Relaxed structures from a DFT study of Al(N(CH3)2)Cp adsorbed on Al-terminated Al3Ta(110)

They can include metastable forms and reference structures, such as a clean host or a free molecule. Learned potentials proposed many of the starting structures, and made any amorphous part.

A slab (Al67C7H11NTa18), relaxed in rev-vdW-DF2 with the first 48 atoms held:
104
Lattice="10.8783 0 0 -2.7196 12.8247 0 0 0 27.5" pbc="T T F"
Al 1.36 2.138 6
Al 4.079 2.138 6
Al 6.799 2.138 6
Al 9.518 2.138 6
Al -1.36 6.412 6
Al 1.36 6.412 6
Al 4.079 6.412 6
Al 6.799 6.412 6
Al -1.36 10.687 6
Al 1.36 10.687 6
Al 4.079 10.687 6
Al 6.799 10.687 6
Al 0 0 7.36
Ta 2.72 0 7.36
Al 5.439 0 7.36
Ta 8.159 0 7.36
Ta 0 4.275 7.36
Al 2.72 4.275 7.36
Ta 5.439 4.275 7.36
Al 8.159 4.275 7.36
Al 0 8.55 7.36
Ta 2.72 8.55 7.36
Al 5.439 8.55 7.36
Ta 8.159 8.55 7.36
Al 1.36 2.138 8.72
Al 4.079 2.138 8.72
Al 6.799 2.138 8.72
Al 9.518 2.138 8.72
Al -1.36 6.412 8.72
Al 1.36 6.412 8.72
Al 4.079 6.412 8.72
Al 6.799 6.412 8.72
Al -1.36 10.687 8.72
Al 1.36 10.687 8.72
Al 4.079 10.687 8.72
Al 6.799 10.687 8.72
Ta 0 0 10.079
Al 2.72 0 10.079
Ta 5.439 0 10.079
Al 8.159 0 10.079
Al 0 4.275 10.079
Ta 2.72 4.275 10.079
Al 5.439 4.275 10.079
Ta 8.159 4.275 10.079
Ta 0 8.55 10.079
Al 2.72 8.55 10.079
Ta 5.439 8.55 10.079
Al 8.159 8.55 10.079
Al 1.358 2.135 11.405
Al 4.08 2.141 11.406
Al 6.8 2.141 11.399
Al 9.524 2.139 11.419
Al -1.36 6.416 11.414
Al 1.359 6.412 11.42
Al 4.078 6.41 11.414
Al 6.798 6.411 11.411
Al -1.36 10.686 11.437
Al 1.358 10.7 11.404
Al 4.08 10.685 11.413
Al 6.799 10.68 11.386
Ta 2.721 0.025 12.847
Ta 0.001 4.276 12.787
Ta 5.449 4.269 12.774
Ta 2.712 8.547 12.779
Ta 8.142 8.55 12.781
Ta 5.442 12.822 12.779
Al 5.462 0.022 12.969
Al 2.726 4.276 13.002
Al 8.167 4.286 12.996
Al 5.419 8.523 12.992
Al -0.01 8.556 13.022
Al 8.146 12.781 12.993
Al 1.32 2.165 14.046
Al 6.827 2.158 14.018
Al 6.794 6.41 14.047
Al 6.735 10.648 13.986
Al 1.403 10.664 14.017
Al 9.515 2.137 14.057
Al 4.123 2.17 14.083
Al 1.36 6.412 14.061
Al 4.077 6.403 14.06
Al 9.515 6.418 14.055
Al 4.074 10.686 14.058
Al -1.449 10.593 14.175
Al -0.151 12.612 15.466
N -1.275 11.137 16.136
H 7.846 12.338 16.227
H 4.395 3.659 16.27
C 3.824 2.773 16.547
H 0.345 9.806 16.517
H 1.738 3.585 16.696
H 5.406 1.215 16.785
C 4.358 1.509 16.846
C 2.42 2.744 16.81
H 7.635 10.66 16.811
C 8.332 11.519 16.78
H -1.258 9.187 16.996
C -0.626 10.092 16.954
C 3.285 0.653 17.271
C 2.084 1.47 17.274
H 1.1 1.16 17.619
H -2.374 11.844 17.823
H 0.71 12.581 17.878
H -0.458 10.445 17.988

A slab (Al67C7H11NTa18), relaxed in rev-vdW-DF2 with the first 48 atoms held:
104
Lattice="10.8783 0 0 -2.7196 12.8247 0 0 0 27.5" pbc="T T F"
Al 1.36 2.138 6
Al 4.079 2.138 6
Al 6.799 2.138 6
Al 9.518 2.138 6
Al -1.36 6.412 6
Al 1.36 6.412 6
Al 4.079 6.412 6
Al 6.799 6.412 6
Al -1.36 10.687 6
Al 1.36 10.687 6
Al 4.079 10.687 6
Al 6.799 10.687 6
Al 0 0 7.36
Ta 2.72 0 7.36
Al 5.439 0 7.36
Ta 8.159 0 7.36
Ta 0 4.275 7.36
Al 2.72 4.275 7.36
Ta 5.439 4.275 7.36
Al 8.159 4.275 7.36
Al 0 8.55 7.36
Ta 2.72 8.55 7.36
Al 5.439 8.55 7.36
Ta 8.159 8.55 7.36
Al 1.36 2.138 8.72
Al 4.079 2.138 8.72
Al 6.799 2.138 8.72
Al 9.518 2.138 8.72
Al -1.36 6.412 8.72
Al 1.36 6.412 8.72
Al 4.079 6.412 8.72
Al 6.799 6.412 8.72
Al -1.36 10.687 8.72
Al 1.36 10.687 8.72
Al 4.079 10.687 8.72
Al 6.799 10.687 8.72
Ta 0 0 10.079
Al 2.72 0 10.079
Ta 5.439 0 10.079
Al 8.159 0 10.079
Al 0 4.275 10.079
Ta 2.72 4.275 10.079
Al 5.439 4.275 10.079
Ta 8.159 4.275 10.079
Ta 0 8.55 10.079
Al 2.72 8.55 10.079
Ta 5.439 8.55 10.079
Al 8.159 8.55 10.079
Al 1.361 2.14 11.414
Al 4.08 2.138 11.42
Al 6.799 2.134 11.413
Al 9.519 2.139 11.411
Al 1.359 6.409 11.406
Al 4.081 6.415 11.405
Al 6.794 6.41 11.419
Al 9.517 6.409 11.399
Al -1.36 10.69 11.413
Al 1.362 10.674 11.404
Al 4.079 10.689 11.437
Al 6.798 10.694 11.386
Ta 2.727 0.003 12.779
Ta 8.175 0 12.781
Ta -0.01 4.281 12.774
Ta 5.438 4.274 12.787
Ta 2.718 8.525 12.847
Ta 8.156 8.553 12.779
Al 0.02 0.026 12.992
Al 2.713 4.274 13.002
Al 8.151 4.264 12.996
Al -0.023 8.527 12.969
Al 5.452 8.593 12.993
Al 2.729 12.818 13.022
Al 9.523 2.14 14.047
Al 4.119 6.385 14.045
Al 9.49 6.391 14.018
Al 1.317 10.711 14.018
Al 6.862 10.726 13.986
Al 1.362 2.147 14.06
Al 4.079 2.138 14.061
Al 6.802 2.131 14.055
Al 1.317 6.38 14.083
Al 6.802 6.413 14.057
Al -1.354 10.688 14.058
Al 4.167 10.78 14.175
Al 2.869 8.762 15.466
N 3.994 10.235 16.137
H 5.752 9.033 16.227
H 1.067 4.88 16.267
C 1.625 5.772 16.547
H 2.375 11.565 16.521
H 3.72 4.986 16.711
C 3.027 5.819 16.819
C 1.074 7.032 16.838
H 0.024 7.312 16.773
C 5.268 9.855 16.778
H 5.965 10.714 16.802
C 3.346 11.28 16.957
H 3.979 12.185 16.998
C 3.345 7.098 17.282
C 2.134 7.9 17.269
H 4.323 7.42 17.634
H 5.1 9.534 17.822
H 1.975 8.799 17.87
H 3.18 10.926 17.991

A slab (Al67C7H11NTa18), relaxed in rev-vdW-DF2 with the first 48 atoms held:
104
Lattice="10.8783 0 0 -2.7196 12.8247 0 0 0 27.5" pbc="T T F"
Al 1.36 2.138 6
Al 4.079 2.138 6
Al 6.799 2.138 6
Al 9.518 2.138 6
Al -1.36 6.412 6
Al 1.36 6.412 6
Al 4.079 6.412 6
Al 6.799 6.412 6
Al -1.36 10.687 6
Al 1.36 10.687 6
Al 4.079 10.687 6
Al 6.799 10.687 6
Al 0 0 7.36
Ta 2.72 0 7.36
Al 5.439 0 7.36
Ta 8.159 0 7.36
Ta 0 4.275 7.36
Al 2.72 4.275 7.36
Ta 5.439 4.275 7.36
Al 8.159 4.275 7.36
Al 0 8.55 7.36
Ta 2.72 8.55 7.36
Al 5.439 8.55 7.36
Ta 8.159 8.55 7.36
Al 1.36 2.138 8.72
Al 4.079 2.138 8.72
Al 6.799 2.138 8.72
Al 9.518 2.138 8.72
Al -1.36 6.412 8.72
Al 1.36 6.412 8.72
Al 4.079 6.412 8.72
Al 6.799 6.412 8.72
Al -1.36 10.687 8.72
Al 1.36 10.687 8.72
Al 4.079 10.687 8.72
Al 6.799 10.687 8.72
Ta 0 0 10.079
Al 2.72 0 10.079
Ta 5.439 0 10.079
Al 8.159 0 10.079
Al 0 4.275 10.079
Ta 2.72 4.275 10.079
Al 5.439 4.275 10.079
Ta 8.159 4.275 10.079
Ta 0 8.55 10.079
Al 2.72 8.55 10.079
Ta 5.439 8.55 10.079
Al 8.159 8.55 10.079
Al 1.359 2.138 11.414
Al 4.079 2.14 11.416
Al 6.802 2.135 11.415
Al 9.521 2.136 11.411
Al 1.363 6.425 11.403
Al 4.08 6.411 11.436
Al 6.798 6.405 11.387
Al 9.517 6.41 11.412
Al -1.361 10.691 11.4
Al 1.358 10.692 11.405
Al 4.08 10.685 11.406
Al 6.795 10.689 11.418
Ta 8.157 0 12.786
Ta 0.007 4.271 12.778
Ta 5.456 4.276 12.784
Ta 8.156 8.547 12.778
Ta 2.717 8.575 12.847
Ta -0.009 12.82 12.774
Al 5.431 0.002 13.001
Al 10.871 0.01 12.995
Al 2.73 4.28 13.024
Al 8.179 4.25 12.992
Al 5.452 8.508 12.992
Al -0.023 8.572 12.97
Al 1.318 6.388 14.015
Al 6.864 6.375 13.986
Al -1.388 10.708 14.02
Al 4.119 10.717 14.047
Al 1.367 2.133 14.05
Al 4.08 2.139 14.059
Al 6.797 2.14 14.056
Al 9.522 2.132 14.054
Al -1.352 6.411 14.057
Al 1.317 10.719 14.081
Al 6.801 10.688 14.057
Al 4.167 6.32 14.174
Al 2.877 8.342 15.463
N 3.995 6.864 16.134
H 5.756 8.061 16.225
H 1.03 12.208 16.268
H 2.373 5.536 16.514
C 1.62 11.334 16.541
H 3.696 12.182 16.646
H 5.958 6.388 16.825
C 5.264 7.248 16.783
H 0.069 9.755 16.822
C 3.03 11.33 16.778
C 1.113 10.065 16.863
H 3.974 4.918 17.001
C 3.342 5.823 16.954
C 3.396 10.066 17.247
C 2.208 9.231 17.274
H 4.392 9.775 17.574
H 5.087 7.584 17.821
H 2.089 8.341 17.898
H 3.171 6.179 17.986

A slab (Al67C7H11NTa18), relaxed in rev-vdW-DF2 with the first 48 atoms held:
104
Lattice="10.8783 0 0 -2.7196 12.8247 0 0 0 27.5" pbc="T T F"
Al 1.36 2.138 6
Al 4.079 2.138 6
Al 6.799 2.138 6
Al 9.518 2.138 6
Al -1.36 6.412 6
Al 1.36 6.412 6
Al 4.079 6.412 6
Al 6.799 6.412 6
Al -1.36 10.687 6
Al 1.36 10.687 6
Al 4.079 10.687 6
Al 6.799 10.687 6
Al 0 0 7.36
Ta 2.72 0 7.36
Al 5.439 0 7.36
Ta 8.159 0 7.36
Ta 0 4.275 7.36
Al 2.72 4.275 7.36
Ta 5.439 4.275 7.36
Al 8.159 4.275 7.36
Al 0 8.55 7.36
Ta 2.72 8.55 7.36
Al 5.439 8.55 7.36
Ta 8.159 8.55 7.36
Al 1.36 2.138 8.72
Al 4.079 2.138 8.72
Al 6.799 2.138 8.72
Al 9.518 2.138 8.72
Al -1.36 6.412 8.72
Al 1.36 6.412 8.72
Al 4.079 6.412 8.72
Al 6.799 6.412 8.72
Al -1.36 10.687 8.72
Al 1.36 10.687 8.72
Al 4.079 10.687 8.72
Al 6.799 10.687 8.72
Ta 0 0 10.079
Al 2.72 0 10.079
Ta 5.439 0 10.079
Al 8.159 0 10.079
Al 0 4.275 10.079
Ta 2.72 4.275 10.079
Al 5.439 4.275 10.079
Ta 8.159 4.275 10.079
Ta 0 8.55 10.079
Al 2.72 8.55 10.079
Ta 5.439 8.55 10.079
Al 8.159 8.55 10.079
Al 1.361 2.138 11.438
Al 4.076 2.13 11.391
Al 6.802 2.14 11.41
Al 9.523 2.142 11.39
Al 1.36 6.407 11.417
Al 4.079 6.414 11.414
Al 6.798 6.418 11.411
Al 9.515 6.412 11.415
Al -1.361 10.69 11.412
Al 1.361 10.686 11.384
Al 4.082 10.684 11.413
Al 6.8 10.686 11.417
Ta 2.731 0.001 12.848
Ta 8.162 -0.001 12.78
Ta -0.013 4.263 12.787
Ta 5.436 4.284 12.78
Ta 2.723 8.543 12.783
Ta 8.158 8.547 12.79
Al -0.005 0.03 12.985
Al 2.706 4.258 13.025
Al 8.146 4.293 12.991
Al -0.001 8.533 13.021
Al 5.441 8.547 13.008
Al 2.746 12.818 12.965
Al 4.143 2.173 13.988
Al 9.469 2.164 13.996
Al -1.382 10.669 14.042
Al 1.392 10.656 13.984
Al 6.806 2.14 14.051
Al -1.356 6.401 14.056
Al 1.357 6.4 14.059
Al 4.074 6.408 14.053
Al 6.799 6.416 14.053
Al 4.094 10.679 14.051
Al 6.799 10.69 14.059
Al 1.291 2.167 14.174
Al 2.749 0.26 15.583
N 1.487 1.666 16.141
H 10.76 0.265 16.228
H 2.512 12.515 16.358
H 2.896 3.23 16.492
C 0.23 1.173 16.747
H 10.315 1.942 16.672
H 1.185 3.694 16.713
H 0.536 10.685 16.771
C 1.921 2.884 16.87
C 1.637 12.66 16.996
C 0.57 11.685 17.203
H 0.38 0.936 17.812
H 2.014 2.686 17.948
C 4.221 0.814 18.014
H 4.848 1.698 18.116
C -0.164 12.11 18.341
H -1.036 11.599 18.745
C 3.129 0.469 18.83
H 2.759 1.05 19.673

A slab (Al67C7H11NTa18), relaxed in rev-vdW-DF2 with the first 48 atoms held:
104
Lattice="10.8783 0 0 -2.7196 12.8247 0 0 0 27.5" pbc="T T F"
Al 1.36 2.138 6
Al 4.079 2.138 6
Al 6.799 2.138 6
Al 9.518 2.138 6
Al -1.36 6.412 6
Al 1.36 6.412 6
Al 4.079 6.412 6
Al 6.799 6.412 6
Al -1.36 10.687 6
Al 1.36 10.687 6
Al 4.079 10.687 6
Al 6.799 10.687 6
Al 0 0 7.36
Ta 2.72 0 7.36
Al 5.439 0 7.36
Ta 8.159 0 7.36
Ta 0 4.275 7.36
Al 2.72 4.275 7.36
Ta 5.439 4.275 7.36
Al 8.159 4.275 7.36
Al 0 8.55 7.36
Ta 2.72 8.55 7.36
Al 5.439 8.55 7.36
Ta 8.159 8.55 7.36
Al 1.36 2.138 8.72
Al 4.079 2.138 8.72
Al 6.799 2.138 8.72
Al 9.518 2.138 8.72
Al -1.36 6.412 8.72
Al 1.36 6.412 8.72
Al 4.079 6.412 8.72
Al 6.799 6.412 8.72
Al -1.36 10.687 8.72
Al 1.36 10.687 8.72
Al 4.079 10.687 8.72
Al 6.799 10.687 8.72
Ta 0 0 10.079
Al 2.72 0 10.079
Ta 5.439 0 10.079
Al 8.159 0 10.079
Al 0 4.275 10.079
Ta 2.72 4.275 10.079
Al 5.439 4.275 10.079
Ta 8.159 4.275 10.079
Ta 0 8.55 10.079
Al 2.72 8.55 10.079
Ta 5.439 8.55 10.079
Al 8.159 8.55 10.079
Al 1.358 2.142 11.405
Al 4.08 2.135 11.406
Al 6.795 2.139 11.418
Al 9.518 2.141 11.401
Al -1.361 6.413 11.414
Al 1.359 6.415 11.416
Al 4.083 6.41 11.415
Al 6.801 6.411 11.411
Al -1.356 10.7 11.404
Al 1.36 10.686 11.436
Al 4.079 10.68 11.387
Al 6.798 10.685 11.412
Ta 2.718 0.025 12.847
Ta -0.009 4.271 12.774
Ta 5.438 4.275 12.786
Ta 8.167 8.546 12.779
Ta 2.737 8.55 12.784
Ta 5.437 12.822 12.778
Al 10.855 0.022 12.97
Al 2.712 4.277 13
Al 8.153 4.285 12.995
Al 5.46 8.525 12.992
Al 0.011 8.555 13.024
Al 2.733 12.783 12.992
Al 4.12 2.168 14.048
Al 9.491 2.158 14.02
Al -1.401 10.664 14.016
Al 4.145 10.65 13.986
Al 6.803 2.138 14.057
Al 1.318 2.169 14.081
Al -1.352 6.408 14.05
Al 1.361 6.414 14.058
Al 4.078 6.415 14.056
Al 6.803 6.407 14.054
Al 6.807 10.686 14.058
Al 1.448 10.595 14.174
Al 0.162 12.62 15.464
N 1.277 11.14 16.135
H 3.042 12.331 16.226
H 1.065 3.678 16.264
C 1.646 2.799 16.54
H -0.349 9.818 16.516
H 3.73 3.627 16.645
H 0.08 1.235 16.822
C 3.056 2.781 16.776
H 3.239 10.656 16.823
C 2.548 11.519 16.783
C 1.127 1.535 16.86
H 1.25 9.193 17.002
C 0.621 10.101 16.955
C 3.409 1.514 17.245
C 2.213 0.69 17.272
H 4.402 1.214 17.573
H 2.373 11.854 17.822
H -0.633 12.626 17.897
H 0.451 10.458 17.987
